Relaxed structures: I-42d CuGaSe2(103) on I-42m Cu2CdGeSe4(103)

1 cell of CuGaSe2(103) on 1 of Cu2CdGeSe4(103), with [010] along [010]; the film is strained by +2.9% and +2.0% in the plane and −2.0% along its normal. The learned potential PET-MAD placed the film on the substrate, for up to three pairs of terminations. DFT then relaxed up to 6 Å on each side of the interface, with the rest of the substrate held and the rest of the film rigid, and the same atoms of each slab alone.

The interface (8 Cd, 32 Cu, 16 Ga, 8 Ge and 64 Se atoms), relaxed in r2SCAN+rVV10:
128
Lattice="5.754 0 0 -2.877 10.2446 0 0 0 61.44" pbc="T T F"
Se -1.637 6.535 6.516
Se 4.273 2.668 7.249
Ge 3.315 4.721 7.583
Se 1.675 9.221 8.048
Cu 3.253 0.899 8.396
Cd 0.061 7.197 8.456
Se 1.454 4.91 8.984
Cu -0.191 3.094 9.23
Se 1.277 1.191 9.579
Ge 2.882 9.453 10.065
Se -1.529 7.546 10.605
Cu 2.86 5.585 10.831
Se 4.394 3.769 11.215
Cd 2.876 1.634 11.629
Se 1.55 9.78 12.051
Cu 0 7.981 12.401
Se 1.327 5.994 12.631
Ge 0 4.071 13.176
Se 1.327 2.147 13.722
Cu 0 0.16 13.951
Se -1.327 8.607 14.301
Cd 2.877 6.495 14.726
Se 4.427 4.383 15.151
Cu 2.877 2.584 15.501
Se 4.204 0.598 15.73
Ge 0 8.919 16.276
Se 1.327 6.995 16.822
Cu 0 5.008 17.051
Se 1.55 3.21 17.401
Cd 0 1.098 17.826
Se -1.327 9.23 18.251
Cu 2.877 7.432 18.601
Se 4.204 5.445 18.83
Ge 2.877 3.522 19.375
Se 4.204 1.598 19.921
Cu 0 9.856 20.15
Se 1.55 8.058 20.5
Cd 0 5.946 20.925
Se 1.55 3.834 21.35
Cu 0 2.035 21.7
Se 1.327 0.049 21.93
Ge 2.877 8.37 22.475
Se -1.55 6.446 23.021
Cu 2.877 4.459 23.25
Se 4.427 2.661 23.6
Cd 2.877 0.549 24.025
Se 1.55 8.681 24.45
Cu 0 6.883 24.8
Se 1.327 4.896 25.029
Ge -0.006 2.976 25.58
Se 1.335 1.058 26.107
Cu 2.891 9.32 26.332
Se -1.324 7.516 26.706
Cd 2.902 5.374 27.096
Se 4.442 3.293 27.566
Cu 2.874 1.521 27.892
Se 1.329 9.773 28.097
Ge 0.083 7.8 28.629
Se 1.372 5.877 29.2
Cu -0.028 3.944 29.49
Se 1.546 2.15 29.78
Cd 0.021 0.09 30.142
Se -1.378 8.125 30.603
Cu 2.874 6.249 31.033
Se 4.305 4.365 31.349
Ga 2.858 2.519 31.747
Se 4.214 0.482 32.257
Ga 0.02 8.698 32.562
Se 1.405 6.731 32.887
Cu -0.051 4.8 33.244
Se 1.361 2.863 33.646
Cu 0.032 0.902 34.068
Se -1.49 9.165 34.405
Ga 2.859 7.186 34.784
Se -1.469 5.249 35.162
Ga 2.838 3.304 35.525
Se 4.257 1.327 35.897
Cu -0.019 9.624 36.284
Se 1.379 7.669 36.654
Cu 0.005 5.718 37.03
Se 1.386 3.756 37.428
Ga -0.027 1.775 37.778
Se -1.477 10.063 38.167
Ga 2.85 8.102 38.545
Se -1.49 6.122 38.894
Cu 2.869 4.169 39.298
Se 4.254 2.205 39.666
Cu 2.882 0.241 40.042
Se 1.386 8.523 40.44
Ga -0.027 6.542 40.79
Se 1.4 4.585 41.179
Ga -0.027 2.625 41.557
Se 1.387 0.645 41.906
Cu 2.869 8.935 42.31
Se -1.5 6.971 42.678
Cu 2.882 5.008 43.054
Se 4.263 3.045 43.452
Ga 2.85 1.064 43.802
Se 1.4 9.352 44.191
Ga -0.027 7.392 44.569
Se 1.386 5.412 44.918
Cu -0.008 3.458 45.322
Se 1.377 1.494 45.69
Cu 2.882 9.774 46.066
Se -1.491 7.812 46.464
Ga 2.85 5.831 46.814
Se 4.277 3.874 47.203
Ga 2.85 1.914 47.581
Se 1.387 10.178 47.93
Cu -0.008 8.225 48.334
Se 1.377 6.261 48.702
Cu 0.005 4.297 49.078
Se 1.386 2.334 49.476
Ga -0.027 0.353 49.826
Se -1.47 8.665 50.222
Ga 2.823 6.721 50.603
Se 4.276 4.77 50.92
Cu 2.934 2.801 51.344
Se 4.25 0.779 51.742
Cu -0.179 9.103 52.245
Se 1.383 7.184 52.496
Ga -0.116 5.247 52.894
Se 1.3 3.19 53.124
Ga 0.389 0.941 53.215
Cu 3.323 7.425 53.866
Cu 2.975 4.243 54.212
Se -1.371 9.502 54.294
Se -1.216 5.677 54.937

The strained slab of I-42d CuGaSe2(103) alone (16 Cu, 16 Ga and 32 Se atoms), relaxed in r2SCAN+rVV10:
64
Lattice="5.754 0 0 -2.877 10.2446 0 0 0 38.4" pbc="T T F"
Se 4.474 4.286 7.306
Se 4.296 0.427 8.167
Ga 3.371 2.653 8.373
Se 1.37 6.798 8.992
Cu -0.15 4.858 9.299
Ga 0.337 8.906 9.303
Se 1.411 2.902 9.772
Cu -0.053 0.976 10.079
Se -1.611 9.213 10.595
Ga 2.831 7.101 10.892
Se -1.449 5.224 11.322
Ga 2.828 3.298 11.7
Se 4.27 1.331 12.034
Cu -0.023 9.606 12.386
Se 1.393 7.657 12.802
Cu 0.007 5.717 13.189
Se 1.388 3.755 13.587
Ga -0.025 1.773 13.937
Se -1.475 10.062 14.326
Ga 2.852 8.101 14.704
Se -1.488 6.121 15.053
Cu 2.872 4.167 15.457
Se 4.256 2.203 15.825
Cu 2.884 0.239 16.201
Se 1.388 8.521 16.599
Ga -0.025 6.54 16.949
Se 1.402 4.584 17.338
Ga -0.025 2.623 17.716
Se 1.389 0.643 18.065
Cu 2.872 8.934 18.47
Se -1.498 6.97 18.837
Cu 2.884 5.006 19.213
Se 4.265 3.044 19.611
Ga 2.852 1.062 19.962
Se 1.402 9.351 20.35
Ga -0.025 7.39 20.728
Se 1.389 5.41 21.077
Cu -0.005 3.456 21.482
Se 1.379 1.492 21.849
Cu 2.884 9.773 22.225
Se -1.489 7.81 22.624
Ga 2.852 5.829 22.974
Se 4.279 3.873 23.362
Ga 2.852 1.912 23.74
Se 1.389 10.177 24.089
Cu -0.005 8.223 24.494
Se 1.379 6.259 24.861
Cu 0.007 4.295 25.237
Se 1.388 2.333 25.636
Ga -0.025 0.351 25.986
Se -1.467 8.663 26.381
Ga 2.826 6.72 26.762
Se 4.279 4.769 27.079
Cu 2.936 2.799 27.504
Se 4.253 0.778 27.901
Cu -0.176 9.101 28.404
Se 1.386 7.182 28.655
Ga -0.113 5.245 29.053
Se 1.302 3.188 29.283
Ga 0.392 0.939 29.374
Cu 3.326 7.423 30.025
Cu 2.978 4.241 30.372
Se -1.369 9.501 30.453
Se -1.214 5.676 31.096

The interface (8 Cd, 32 Cu, 16 Ga, 8 Ge and 64 Se atoms), relaxed in r2SCAN+rVV10:
128
Lattice="5.754 0 0 -2.877 10.2446 0 0 0 61.44" pbc="T T F"
Se 1.675 4.283 6.56
Se 1.875 0.046 6.95
Cu 0.034 5.642 7.267
Cd 0.474 2.098 7.554
Se -1.742 6.762 8.055
Cu -2.475 9.204 8.275
Ge 2.911 4.665 8.558
Cu 2.574 0.667 9.127
Se 4.131 2.647 9.074
Se 1.467 9.234 9.716
Cd 0.013 7.03 10.071
Se 1.536 4.911 10.531
Cu -0.044 3.105 10.82
Se 1.327 1.147 11.126
Ge 2.877 9.468 11.643
Se -1.55 7.544 12.188
Cu 2.877 5.557 12.418
Se 4.427 3.759 12.767
Cd 2.877 1.647 13.193
Se 1.55 9.78 13.618
Cu 0 7.981 13.967
Se 1.327 5.994 14.197
Ge 0 4.071 14.742
Se 1.327 2.147 15.288
Cu 0 0.16 15.517
Se -1.327 8.607 15.867
Cd 2.877 6.495 16.292
Se 4.427 4.383 16.717
Cu 2.877 2.584 17.067
Se 4.204 0.598 17.296
Ge 0 8.919 17.842
Se 1.327 6.995 18.388
Cu 0 5.008 18.617
Se 1.55 3.21 18.967
Cd 0 1.098 19.392
Se -1.327 9.23 19.817
Cu 2.877 7.432 20.167
Se 4.204 5.445 20.396
Ge 2.877 3.522 20.942
Se 4.204 1.598 21.487
Cu 0 9.856 21.717
Se 1.55 8.058 22.066
Cd 0 5.946 22.491
Se 1.55 3.834 22.917
Cu 0 2.035 23.266
Se 1.327 0.049 23.496
Ge 2.877 8.37 24.041
Se -1.55 6.446 24.587
Cu 2.877 4.459 24.816
Se 4.427 2.667 25.155
Cd 2.887 0.553 25.572
Se 1.562 8.697 26.027
Cu -0.001 6.914 26.348
Se 1.309 4.916 26.573
Ge 0.006 2.967 27.132
Se 1.343 1.052 27.655
Cu 2.832 9.358 27.958
Se -1.313 7.572 28.242
Cd 2.962 5.401 28.564
Se 4.419 3.291 29.1
Cu 2.875 1.49 29.464
Se 1.415 9.832 29.815
Ge 0.016 7.95 30.2
Se 1.318 5.889 30.662
Cu 0.023 3.871 31.006
Se 1.421 1.968 31.294
Cu -0.001 0.065 31.684
Se -1.462 8.357 32.113
Ga 2.896 6.35 32.507
Se 4.264 4.372 32.828
Ga 2.78 2.415 33.182
Se 4.271 0.486 33.566
Cu 0.011 8.791 33.981
Se 1.388 6.818 34.349
Cu -0.011 4.846 34.696
Se 1.393 2.913 35.126
Ga -0.028 0.949 35.45
Se -1.473 9.233 35.843
Ga 2.862 7.282 36.237
Se -1.483 5.309 36.573
Cu 2.877 3.356 36.978
Se 4.261 1.392 37.345
Cu 0.012 9.672 37.721
Se 1.393 7.71 38.119
Ga -0.02 5.729 38.469
Se 1.407 3.772 38.858
Ga -0.02 1.812 39.236
Se -1.483 10.076 39.585
Cu 2.877 8.123 39.989
Se -1.493 6.159 40.357
Cu 2.889 4.195 40.733
Se 4.27 2.232 41.131
Ga 2.857 0.251 41.481
Se 1.407 8.539 41.87
Ga -0.02 6.579 42.248
Se 1.394 4.599 42.597
Cu 0 2.645 43.002
Se 1.384 0.681 43.369
Cu 2.889 8.961 43.745
Se -1.484 6.999 44.144
Ga 2.857 5.018 44.494
Se 4.284 3.061 44.882
Ga 2.857 1.101 45.26
Se 1.394 9.366 45.609
Cu 0 7.412 46.014
Se 1.384 5.448 46.381
Cu 0.012 3.484 46.757
Se 1.393 1.521 47.156
Ga 2.857 9.784 47.506
Se -1.47 7.828 47.894
Ga 2.857 5.868 48.272
Se 4.271 3.888 48.621
Cu 2.877 1.934 49.026
Se 1.384 10.214 49.393
Cu 0.002 8.265 49.831
Se 1.395 6.293 50.173
Ga -0.05 4.331 50.507
Se 1.418 2.403 50.894
Ga -0.048 0.515 51.306
Se -1.607 8.665 51.61
Cu 2.803 6.671 52.124
Se 4.287 4.747 52.429
Cu 2.753 2.812 52.892
Ga 0.338 8.976 52.916
Se 4.259 0.831 53.205
Ga 0.477 4.99 53.854
Se 1.418 7.207 54.058
Se 1.579 3.337 54.895

The strained slab of I-42d CuGaSe2(103) alone (16 Cu, 16 Ga and 32 Se atoms), relaxed in r2SCAN+rVV10:
64
Lattice="5.754 0 0 -2.877 10.2446 0 0 0 38.4" pbc="T T F"
Se 1.665 1.98 7.312
Cu 0.105 3.421 8.033
Se -1.363 8.397 7.959
Cu 0.453 0.23 8.382
Ga 3.266 6.715 9.031
Se 4.184 4.468 9.124
Ga 2.77 2.413 9.348
Se 4.264 0.472 9.748
Cu -0.179 8.799 10.013
Se 1.38 6.874 10.512
Cu 0.069 4.847 10.899
Se 1.408 2.878 11.325
Ga -0.044 0.928 11.638
Se -1.464 9.23 12.037
Ga 2.849 7.297 12.436
Se -1.481 5.318 12.766
Cu 2.879 3.364 13.17
Se 4.263 1.4 13.538
Cu 0.014 9.68 13.914
Se 1.395 7.718 14.312
Ga -0.018 5.737 14.662
Se 1.409 3.78 15.051
Ga -0.018 1.82 15.429
Se -1.481 10.085 15.778
Cu 2.879 8.131 16.182
Se -1.491 6.167 16.55
Cu 2.891 4.203 16.926
Se 4.272 2.24 17.324
Ga 2.86 0.259 17.674
Se 1.409 8.547 18.063
Ga -0.018 6.587 18.441
Se 1.396 4.607 18.79
Cu 0.002 2.653 19.194
Se 1.386 0.689 19.562
Cu 2.891 8.97 19.938
Se -1.482 7.007 20.336
Ga 2.859 5.026 20.686
Se 4.286 3.069 21.075
Ga 2.859 1.109 21.453
Se 1.396 9.374 21.802
Cu 0.002 7.42 22.206
Se 1.386 5.456 22.574
Cu 0.014 3.492 22.95
Se 1.395 1.529 23.348
Ga 2.86 9.793 23.698
Se -1.468 7.836 24.087
Ga 2.859 5.876 24.465
Se 4.273 3.896 24.814
Cu 2.879 1.942 25.218
Se 1.386 10.223 25.586
Cu 0.005 8.274 26.024
Se 1.398 6.301 26.366
Ga -0.047 4.339 26.7
Se 1.421 2.411 27.087
Ga -0.045 0.524 27.498
Se -1.605 8.673 27.802
Cu 2.805 6.679 28.317
Se 4.289 4.755 28.622
Cu 2.755 2.82 29.085
Ga 0.341 8.984 29.109
Se 4.261 0.839 29.397
Ga 0.48 4.998 30.047
Se 1.42 7.215 30.251
Se 1.582 3.345 31.088

The interface (8 Cd, 32 Cu, 16 Ga, 8 Ge and 64 Se atoms), relaxed in r2SCAN+rVV10:
128
Lattice="5.754 0 0 -2.877 10.2446 0 0 0 61.44" pbc="T T F"
Se 1.675 4.283 6.592
Se 1.875 0.046 6.982
Cu 0.034 5.642 7.3
Cd 0.474 2.098 7.586
Se -1.742 6.762 8.088
Cu -2.475 9.204 8.308
Ge 2.911 4.665 8.59
Se 4.131 2.647 9.106
Cu 2.574 0.667 9.159
Se 1.467 9.234 9.749
Cd 0.013 7.03 10.104
Se 1.536 4.911 10.563
Cu -0.044 3.105 10.853
Se 1.327 1.147 11.159
Ge 2.877 9.468 11.675
Se -1.55 7.544 12.221
Cu 2.877 5.557 12.45
Se 4.427 3.759 12.8
Cd 2.877 1.647 13.225
Se 1.55 9.78 13.65
Cu 0 7.981 14
Se 1.327 5.994 14.229
Ge 0 4.071 14.775
Se 1.327 2.147 15.32
Cu 0 0.16 15.55
Se -1.327 8.607 15.899
Cd 2.877 6.495 16.325
Se 4.427 4.383 16.75
Cu 2.877 2.584 17.099
Se 4.204 0.598 17.329
Ge 0 8.919 17.874
Se 1.327 6.995 18.42
Cu 0 5.008 18.649
Se 1.55 3.21 18.999
Cd 0 1.098 19.424
Se -1.327 9.23 19.849
Cu 2.877 7.432 20.199
Se 4.204 5.445 20.428
Ge 2.877 3.522 20.974
Se 4.204 1.598 21.52
Cu 0 9.856 21.749
Se 1.55 8.058 22.099
Cd 0 5.946 22.524
Se 1.55 3.834 22.949
Cu 0 2.035 23.299
Se 1.327 0.049 23.528
Ge 2.877 8.37 24.074
Se -1.55 6.446 24.619
Cu 2.877 4.459 24.849
Se 4.431 2.672 25.181
Cd 2.9 0.562 25.587
Se 1.558 8.69 26.062
Cu 0.001 6.892 26.386
Se 1.307 4.895 26.613
Ge -0.037 2.967 27.192
Se 1.35 1.06 27.652
Cu 2.877 9.353 27.968
Se -1.302 7.548 28.289
Cd 2.967 5.317 28.624
Se 4.504 3.296 29.2
Cu 2.862 1.578 29.483
Se 1.384 9.847 29.783
Ge 0.05 7.864 30.233
Se 1.269 5.825 30.689
Se 1.412 2.064 31.299
Ga 0.037 0.228 31.682
Se -1.495 8.321 32.142
Ga 2.803 6.268 32.544
Se 4.243 4.367 32.719
Cu 2.828 2.44 33.178
Se 4.252 0.479 33.561
Cu 0.015 8.776 33.978
Se 1.365 6.814 34.401
Ga -0.093 4.812 34.639
Se 1.375 2.897 35.084
Ga -0.046 0.952 35.452
Se -1.512 9.209 35.806
Cu 2.874 7.255 36.241
Se 4.243 5.292 36.569
Cu 2.861 3.351 36.951
Se 4.242 1.388 37.349
Ga -0.048 9.652 37.699
Se 1.379 7.695 38.088
Ga -0.048 5.735 38.466
Se 1.366 3.755 38.815
Cu -0.028 1.801 39.219
Se -1.521 10.082 39.587
Cu 2.861 8.118 39.963
Se -1.512 6.155 40.361
Ga 2.829 4.174 40.711
Se 4.256 2.218 41.1
Ga 2.829 0.257 41.478
Se 1.366 8.522 41.827
Cu -0.028 6.568 42.231
Se 1.356 4.604 42.599
Cu -0.016 2.64 42.975
Se 1.365 0.677 43.373
Ga 2.829 8.941 43.724
Se -1.498 6.984 44.112
Ga 2.829 5.024 44.49
Se 4.243 3.044 44.839
Cu 2.849 1.09 45.244
Se 1.356 9.371 45.611
Cu -0.016 7.407 45.987
Se 1.365 5.444 46.386
Ga -0.048 3.463 46.736
Se 1.379 1.507 47.124
Ga 2.829 9.791 47.502
Se -1.511 7.811 47.851
Cu 2.849 5.857 48.256
Se 4.233 3.893 48.623
Cu 2.861 1.929 48.999
Se 1.365 10.211 49.398
Ga -0.048 8.23 49.748
Se 1.387 6.297 50.143
Ga -0.074 4.353 50.524
Se 1.379 2.403 50.841
Cu 0.036 0.433 51.266
Se -1.524 8.656 51.663
Cu 2.678 6.735 52.166
Se 4.24 4.816 52.417
Ga 2.741 2.879 52.815
Se 4.156 0.822 53.045
Ga 0.369 8.818 53.136
Cu 0.426 5.057 53.787
Cu 0.078 1.875 54.134
Se 1.485 7.135 54.215
Se 1.64 3.31 54.858
